Relaxed structures from a DFT study of an O vacancy near the interface of amorphous Al2O3 on amorphous InGaZn4O7

They can include metastable forms and reference structures, such as a clean host or a free molecule. Learned potentials proposed many of the starting structures, and made any amorphous part.

A periodic cell (Al104Ga22In22O309Zn88), relaxed in HSE06:
545
Lattice="11 11 0 -11 11 0 0 0 25.5228" pbc="T T T"
Zn 3.566 4.393 0.036
Al 3.615 12.346 0.047
Al -7.381 12.351 0.021
Zn 3.573 15.396 0.036
Zn 0.557 1.337 0.196
O -2.44 7.756 0.16
Zn 0.554 12.344 0.201
O -5.481 14.892 0.156
O 5.52 14.885 0.164
O -2.441 18.76 0.16
Al -0.314 4.58 0.332
Al -0.307 15.589 0.335
Zn 2.222 6.986 0.389
Zn -0.488 7.904 0.43
Zn -5.91 8.63 0.358
Zn 5.085 8.63 0.373
Zn 2.233 17.986 0.372
Zn -0.484 18.91 0.412
Ga -4.356 11.494 0.488
Ga 6.642 11.498 0.503
O -3.998 9.725 0.556
O 7.004 9.731 0.568
In -3.427 5.82 0.658
In -3.427 16.821 0.664
O -7.796 8.846 0.765
O 3.198 8.843 0.779
O 2.994 5.61 1.422
O -4.99 7.198 1.408
O 6.009 7.197 1.415
Zn -2.382 13.284 1.417
Zn 8.619 13.289 1.416
O 2.998 16.615 1.42
O -7.045 12.866 1.679
O 3.962 12.857 1.702
O -0.57 1.548 1.827
O -0.568 12.55 1.836
O -3.229 3.974 2.057
O -0.133 4.473 2.113
O 0.87 7.598 2.091
In -3.252 8.449 2.098
In 7.745 8.446 2.103
O -4.134 12.356 2.092
O 6.871 12.357 2.107
O -3.227 14.974 2.057
O -0.125 15.479 2.117
O 0.874 18.602 2.084
In -5.281 14.194 2.258
In 5.72 14.193 2.266
Zn 4.46 6.519 2.381
Zn 4.465 17.52 2.375
O -2.349 6.58 2.537
O -2.345 17.58 2.539
Zn 1.36 5.692 2.574
Zn -8.63 8.906 2.613
Zn 2.368 8.904 2.63
Zn 1.37 16.702 2.574
Zn -0.262 10.892 2.819
Zn 10.724 10.888 2.803
O -1.463 9.359 2.937
O -1.467 20.353 2.937
O -9.321 10.686 3.019
O 1.688 10.685 3.029
Ga -7.95 11.961 3.033
Ga 3.057 11.955 3.06
Zn 0.329 2.789 3.155
Zn 0.338 13.792 3.156
O 4.869 4.871 3.307
O 4.876 15.873 3.308
Zn -0.51 7.698 3.544
Zn -0.508 18.692 3.53
In -2.07 4.823 3.638
O -7.207 7.907 3.617
O 3.795 7.907 3.626
O -4.049 9.57 3.623
O 6.95 9.565 3.632
In -2.06 15.82 3.634
O 2.177 2.448 3.784
O -6.602 11.014 3.823
Zn -4.697 11.637 3.842
O 2.181 13.447 3.799
O 4.407 11.008 3.851
Zn 6.308 11.635 3.857
O -5.449 13.538 4.349
O 1.954 5.457 4.443
Zn -5.713 8.929 4.438
O 5.543 13.538 4.366
O 1.965 16.459 4.445
Zn 5.287 8.927 4.46
In 3.432 3.854 4.634
Ga -2.366 9.998 4.581
Ga 8.632 9.992 4.585
In 3.444 14.856 4.635
O -0.802 3.387 4.682
O -0.79 14.389 4.686
Zn -5.249 5.714 4.842
O -0.73 11.145 4.794
O 10.26 11.145 4.782
Zn -5.252 16.707 4.842
O 0.914 8.361 4.867
O 0.918 19.366 4.857
O -1.042 6.289 5.014
O -1.03 17.289 5.011
Zn 2.602 7.306 5.082
Zn 2.61 18.314 5.083
Zn -10.019 10.301 5.245
O -3.425 5.015 5.286
Zn 0.976 10.295 5.296
O -3.335 11.413 5.34
O -3.421 16.015 5.275
O 7.661 11.4 5.359
O -4.663 7.365 5.568
O 6.333 7.356 5.578
In 0.378 4.823 5.731
Zn -6.758 11.463 5.707
Zn 4.268 11.468 5.733
In 0.392 15.821 5.734
O -2.076 8.607 5.75
O -2.081 19.602 5.756
Ga -2.889 6.856 5.914
Zn -1.582 12.537 5.933
Zn 9.404 12.532 5.93
Ga -2.889 17.848 5.907
O -6.367 15.625 6.085
O 4.639 15.633 6.09
O -5.937 9.737 6.186
O 5.075 9.727 6.22
O -8.602 11.214 6.206
O 2.42 11.228 6.218
In -4.556 14.204 6.176
In 6.439 14.214 6.192
In -0.278 7.915 6.606
In -0.27 18.909 6.586
O 1.794 3.58 6.662
O 1.813 14.589 6.685
O 3.246 7.716 6.851
Zn -4.383 10.797 6.889
Zn 6.629 10.787 6.926
O 3.235 18.728 6.858
Zn 1.506 1.655 7.031
O -5.64 12.446 6.998
O 5.376 12.445 7.037
Zn 1.531 12.67 7.033
O -2.817 13.441 7.142
O 8.175 13.443 7.145
Zn -5.663 8.143 7.248
Zn 5.333 8.117 7.264
O 0.551 6.147 7.423
O 0.738 9.489 7.423
Zn 2.798 9.578 7.448
O 0.562 17.149 7.42
Zn -8.239 9.585 7.458
O 0.711 20.472 7.452
O -0.315 1.458 7.587
O -0.29 12.48 7.593
O -2.263 6.917 7.731
O -2.262 17.9 7.722
Zn 4.68 5.1 7.978
Zn 4.678 16.111 7.978
Zn 2.328 6.77 8.234
O -4.744 15.032 8.174
O 6.243 15.029 8.202
Zn 2.325 17.788 8.249
O -4.258 9.598 8.4
Zn -1.307 2.843 8.546
Ga 1.965 3.828 8.518
O -5.412 6.749 8.546
O 6.778 9.621 8.458
Ga 1.967 14.833 8.542
O 5.588 6.735 8.568
Zn 0.061 10.833 8.627
Zn -6.772 12.178 8.557
Zn 4.236 12.168 8.594
Zn -1.305 13.851 8.553
Zn 0.009 21.818 8.635
Zn -3.702 5.618 8.849
Zn 6.986 13.348 8.808
Zn -4.013 13.365 8.809
Zn -3.697 16.616 8.84
O -7.177 10.296 8.94
O 3.849 10.283 8.941
O -8.458 13.103 8.854
O 2.563 13.121 8.91
Zn -0.769 5.708 8.958
Zn -0.757 16.711 8.951
O 3.106 5.113 9.112
O 3.111 16.122 9.129
In -2.694 8.518 9.176
In 8.354 8.5 9.155
O -2.222 4.447 9.338
O 0.391 3.991 9.417
O 0.394 15.012 9.435
O -2.214 15.46 9.354
O -1.472 10.122 9.655
O 9.508 10.122 9.741
O 2.319 7.752 9.834
O -5.315 12.353 9.902
O 5.683 12.385 9.947
O 2.339 18.75 9.867
Zn -5.311 10.223 10.05
Zn 5.71 10.195 10.106
O -2.446 13.034 10.077
O 8.561 13.016 10.085
O -9.827 10.959 10.221
O -0.566 7.106 10.28
O 1.176 10.959 10.25
O -0.568 18.13 10.252
O -3.472 7.06 10.416
Zn -5.48 7.273 10.408
O -3.457 18.079 10.409
Zn 5.551 7.201 10.46
In -8.155 9.61 10.721
In 2.857 9.592 10.702
Ga -2.439 11.351 10.779
Ga 8.567 11.367 10.88
In -8.868 12.684 10.945
In 2.14 12.68 10.989
Ga -2.585 3.646 11.108
Ga 1.078 7.256 11.056
Ga -2.596 14.682 11.122
Ga 1.064 18.262 11.06
O -3.761 10.237 11.249
Zn 3.463 16.097 11.235
Zn 3.481 5.049 11.258
O -6.242 8.846 11.253
O 4.758 8.787 11.259
O -4.42 14.854 11.312
Zn 0.401 4.381 11.376
Zn -0.221 9.974 11.375
O 7.168 10.38 11.401
Ga -5.602 13.41 11.385
Ga 5.395 13.45 11.404
O -7.306 14.124 11.391
O 6.599 14.868 11.367
Zn 0.388 15.399 11.401
Zn -0.172 21.024 11.404
O 3.696 14.171 11.515
Zn -2.027 6.95 11.74
Zn -2.038 17.913 11.728
O -1.411 4.899 11.833
O 3.472 11.295 11.832
O -7.654 11.292 11.926
O -1.416 15.953 11.86
O 1.702 5.759 12.036
O -6.063 6.136 11.952
O 4.956 6.062 12.013
O 1.187 8.811 12.031
O 0.702 13.644 12.149
O 1.697 16.773 12.052
O 1.155 19.802 12.055
O 0.764 2.659 12.176
O -1.25 11.408 12.163
O 9.809 11.417 12.222
O -1.612 8.656 12.642
O -1.668 19.542 12.74
Zn -4.541 5.281 12.777
O -2.545 2.581 12.884
O -2.545 13.675 12.9
Zn -6.256 7.849 12.99
Zn 4.721 7.779 13.006
Zn 7.709 9.539 13.049
Zn -3.254 9.623 13.011
O -5.267 12.407 12.97
Zn -4.689 15.998 12.979
Ga -0.845 12.955 13.107
Ga -0.775 1.996 13.171
O 5.603 12.622 13.154
Al 4.087 11.521 13.438
Al -6.827 11.56 13.433
O -3.01 6.232 13.601
Zn 0.008 8.603 13.665
O -3.142 17.052 13.714
Zn -0.008 19.558 13.704
Zn -1.366 5.24 13.773
Zn -1.395 16.255 13.823
O 2.963 7.529 13.877
O 3.014 18.541 13.879
Al 1.937 6.076 13.984
Al 2.017 17.076 14.019
Zn 1.72 2.625 14.125
O 0.146 6.671 14.145
O -4.656 8.312 14.129
O 6.309 8.309 14.125
Ga 7.115 13.392 14.116
Ga -4.015 13.527 14.052
Zn 1.536 13.714 14.141
Zn 4.3 14.235 14.067
O 2.736 4.447 14.227
Zn -6.48 14.444 14.232
O 2.741 15.441 14.235
O 3.146 12.661 14.279
O 6.195 15.049 14.341
O 0.239 17.656 14.267
O 0.321 1.228 14.394
O -0.533 3.675 14.382
O -6.769 9.999 14.366
O 4.197 9.98 14.37
O 0.161 12.256 14.417
O -7.553 12.795 14.381
O -0.419 14.769 14.41
O -3.769 10.613 14.624
O 7.187 10.629 14.622
Al -8.14 8.928 14.945
O 1.213 9.625 14.853
O 1.229 20.605 14.853
Al -3.4 7.315 14.964
Al 2.827 8.903 14.954
Al -3.491 18.256 14.978
Al -5.197 9.756 15.262
Al 5.771 9.75 15.265
Al -10.627 10.991 15.563
Al 0.352 11.016 15.556
O -1.87 7.81 15.815
O 7.791 12.865 15.778
O -3.263 12.952 15.752
O 1.655 6.019 15.92
O -2.045 18.811 15.871
O 4.226 5.752 15.994
Al 0.012 6.766 15.978
O 9.709 10.419 15.963
O -1.306 10.452 15.968
Al -2.89 11.246 15.971
Al 8.104 11.155 15.997
Al 5.911 15.76 16.047
O 4.39 16.693 16.018
O 1.888 17.024 16.011
Al -0.277 3.775 16.088
Al 2.788 4.57 16.112
Al -0.216 14.791 16.123
Al 2.995 15.432 16.145
Al 0.258 17.701 16.078
O 1.468 3.271 16.232
O 4.579 14.232 16.151
O -4.091 6.351 16.255
O 1.508 14.266 16.27
O -6.208 14.375 16.261
O -4.312 17.431 16.264
O -0.986 5.404 16.529
O -7.819 8.417 16.594
O 3.142 8.38 16.605
O -5.646 11.177 16.565
O 5.302 11.158 16.572
Al -5.263 15.955 16.59
O -0.834 16.44 16.639
O -4.613 8.897 16.712
O 6.354 8.921 16.725
O -3.642 4.121 16.991
Al -1.273 9.001 16.973
Al -1.295 19.941 16.959
O 0.307 8.187 17.089
O -10.074 11.55 17.054
O 0.892 11.563 17.054
Al -6.111 12.812 17.103
Al 4.833 12.782 17.116
O -3.611 15.247 17.098
O 0.32 19.191 17.067
O -1.149 2.853 17.239
O -1.184 13.937 17.25
Al 3.494 6.552 17.417
Al 3.501 17.499 17.389
Al 1.626 2.02 17.506
Al -2.531 5.387 17.5
Al 1.629 13.005 17.532
Al 7.954 13.518 17.53
Al -3.05 13.573 17.52
Al -2.345 16.361 17.628
O -3.258 11.04 17.723
O 7.712 10.993 17.744
Al -4.585 7.476 17.82
Al 6.448 7.469 17.802
Al 1.918 19.656 17.833
O 2.988 4.784 17.895
Al 1.882 8.649 17.857
O -7.691 12.57 17.906
O 3.089 15.726 17.932
Al 6.042 10.237 17.989
Al -4.906 10.263 17.982
O 3.286 12.531 17.956
O -4.806 13.343 18.243
O 6.153 13.315 18.22
O 5.124 6.317 18.332
O -5.989 6.584 18.437
O -3.237 6.608 18.59
O -3.182 17.613 18.578
O 2.408 18.193 18.62
O 2.493 7.244 18.679
O -1.537 9.441 18.671
O -1.528 20.422 18.664
O -8.775 10.048 18.827
O 2.197 10.05 18.835
O 1.102 2.955 18.906
O 1.091 13.945 18.92
O 5.848 8.746 19.049
Al -0.813 3.08 19.079
O -1.851 4.576 19.058
O -5.013 8.841 19.085
O -2.201 12.917 19.086
O 8.782 12.892 19.088
Al -0.79 14.072 19.119
Al 8.926 11.13 19.234
Al -2.068 11.157 19.236
Al -7.67 11.364 19.222
O -1.773 15.599 19.171
O -5.914 11.149 19.321
Al 3.322 11.337 19.261
O 5.08 11.102 19.351
Al 2.496 4.195 19.458
Al 2.517 15.191 19.482
Al 5.73 14.097 19.723
Al -5.237 14.093 19.755
O -4.556 4.69 20.047
O 1.148 5.303 20.077
Al -2.809 5.619 20.138
Al -5.809 5.936 20.071
Al 5.216 5.906 20.09
O 0.726 8.412 20.125
Al -1.004 8.505 20.055
O -7.044 14.147 20.081
O 3.935 14.105 20.108
O -4.512 15.683 20.096
O 1.147 16.288 20.076
O 0.737 19.424 20.136
Al -0.989 19.519 20.067
O 10.668 11.249 20.25
Al -2.8 16.638 20.191
O -0.331 11.253 20.265
Al 2.035 17.958 20.331
Al 2.033 6.965 20.36
Al 1.171 10.147 20.426
Al -9.814 10.158 20.407
O -1.653 6.988 20.459
O -1.662 18.016 20.487
O 3.583 5.607 20.631
Al -5.96 8.645 20.568
Al 5.003 8.646 20.6
O -3.251 10.825 20.554
O 7.742 10.785 20.554
O 3.574 16.578 20.636
O -8.554 11.442 20.767
O 2.44 11.416 20.796
O -0.463 3.031 20.916
Al -4.906 11.349 20.864
Al 6.102 11.346 20.887
O -7.686 8.332 20.972
O 3.287 8.354 21.01
O -0.45 14.017 20.953
O 5.894 13.069 21.149
O -5.146 7.16 21.184
O 5.848 7.159 21.179
O -5.123 13.066 21.171
Al 0.582 4.35 21.416
Al 0.581 15.354 21.428
Al -0.261 1.429 21.65
O -1.489 9.183 21.634
O -5.709 9.989 21.655
O 5.296 9.979 21.677
Al -0.25 12.418 21.678
O -1.467 20.2 21.651
Al 4.244 13.634 21.849
Al -6.787 13.653 21.842
O 2.214 3.751 22.03
O -2.617 5.539 22.011
O 2.197 14.752 22.049
O -2.621 16.568 22.047
O 1.838 6.636 22.148
O 1.838 17.639 22.135
Al -1.97 7.291 22.179
Al -2.594 10.489 22.219
Al 8.405 10.486 22.225
Al -1.965 18.314 22.205
O -10.048 10.089 22.346
O 0.939 10.072 22.357
Al 3.29 5.343 22.509
O -1.765 12.127 22.524
O 9.229 12.132 22.508
Al 3.287 16.333 22.506
Al -8.656 11.33 22.565
Al 2.345 11.316 22.587
Al -8.017 8.065 22.743
Al 2.972 8.07 22.772
O 3.957 12.144 22.77
O -7.058 12.159 22.765
O -6.284 15.094 22.808
O 4.714 15.078 22.82
O 1.058 1.63 22.911
O 1.069 12.612 22.941
O -0.203 4.795 22.955
O -3.364 7.922 23.002
O 7.627 7.956 22.997
O -4.162 11.321 22.987
O 6.834 11.327 22.981
O -0.21 15.817 22.959
Al -5.022 7.21 23.075
Al 5.977 7.222 23.087
O -6.785 6.822 23.155
O 4.215 6.833 23.162
Al -2.043 4.581 23.335
O -0.559 7.485 23.26
Al -2.037 15.588 23.349
O -0.555 18.504 23.277
Al -0.387 9.301 23.369
Al -5.936 10.564 23.378
Al 5.06 10.567 23.395
O -3.438 14.384 23.396
O 7.558 14.378 23.396
Al -0.378 20.321 23.362
O -7.743 9.847 23.471
O 3.248 9.848 23.496
Al -3.103 12.66 23.542
Al 7.899 12.659 23.543
Al 0.822 6.349 23.658
Al 0.828 17.359 23.652
Al 1.64 3.269 23.765
Al 1.65 14.265 23.776
O -2.038 9.94 23.881
O 8.964 9.955 23.891
Al -4.955 15.222 23.994
Al 6.044 15.213 24
O 2.275 5.086 24.076
O -5.245 8.863 24.074
O 5.751 8.869 24.092
O 2.28 16.089 24.082
O -4.46 5.873 24.206
O 1.935 7.864 24.23
O -4.458 16.883 24.207
O 1.945 18.868 24.213
Al -3.302 8.883 24.54
Al 7.699 8.897 24.552
O -7.986 13.742 24.75
O 3.016 13.735 24.768
Al -8.875 9.575 24.991
Al 2.112 9.574 25.014
O 0.393 3.16 25.095
O -1.923 4.74 25.114
O 0.293 9.532 25.077
O -5.953 11.413 25.067
O 5.045 11.414 25.082
O 0.393 14.167 25.095
O -1.92 15.745 25.126
O 0.304 20.543 25.069
O -2.985 12.472 25.263
O 8.009 12.472 25.266
O 0.34 6.148 25.418
O 0.347 17.155 25.415
O -8.825 11.325 25.48
O 2.169 11.322 25.503
